Relaxed surfaces of Ni2ZnSn (Fm-3m)

Miller indices refer to the conventional cell with roughly a = 5.9 Å. A slab's termination, or an adsorbate's site, needn't be the most stable one. Unless it was free, the lattice is the bulk crystal's, which may come from another functional.

A (110) slab (8 Ni, 4 Sn and 4 Zn atoms), relaxed in RPBE:
16
Lattice="4.3319 0 0 0 6.1262 0 0 0 20.7778" pbc="T T F"
Sn 0 3.063 6.845
Zn 0 0 7.138
Ni 2.166 1.651 7.34
Ni 2.166 4.475 7.34
Ni 0 1.631 9.236
Ni 0 4.495 9.236
Sn 2.166 0 9.303
Zn 2.166 3.063 9.42
Zn 0 0 11.358
Ni 2.166 1.432 11.542
Sn 0 3.063 11.475
Ni 2.166 4.694 11.542
Ni 0 1.412 13.438
Ni 0 4.714 13.438
Zn 2.166 3.063 13.64
Sn 2.166 0 13.933

A (110) slab with H added as an adsorbate (1 H, 16 Ni, 8 Sn and 8 Zn atoms), relaxed in RPBE with the first 16 atoms held:
33
Lattice="4.3319 6.1262 0 -4.3319 6.1262 0 0 0 20.7778" pbc="T T F"
Sn 0 3.063 5.595
Sn 0 9.189 5.595
Zn 0 0 5.888
Zn 0 6.126 5.888
Ni -2.166 4.475 6.09
Ni 2.166 4.475 6.09
Ni -2.166 7.778 6.09
Ni 2.166 7.778 6.09
Ni 0 1.631 7.986
Ni 0 4.495 7.986
Ni 0 7.757 7.986
Ni 0 10.622 7.986
Sn -2.166 6.126 8.053
Sn 2.166 6.126 8.053
Zn -2.166 3.063 8.17
Zn 2.166 3.063 8.17
Zn 0.004 0.071 10.164
Sn 0.002 3.063 10.174
Zn 0.004 6.055 10.164
Sn 0.003 9.189 10.231
Ni -2.184 4.686 10.291
Ni 2.193 4.683 10.287
Ni -2.139 7.569 10.287
Ni 2.147 7.566 10.291
Ni -0.006 7.481 12.179
Ni -0.006 10.898 12.179
Ni -0.004 1.644 12.322
Ni -0.004 4.483 12.322
Zn -2.061 9.189 12.412
Zn 2.058 9.189 12.404
Sn -2.169 6.123 12.675
Sn 2.163 6.129 12.675
H 0.134 3.063 13.215
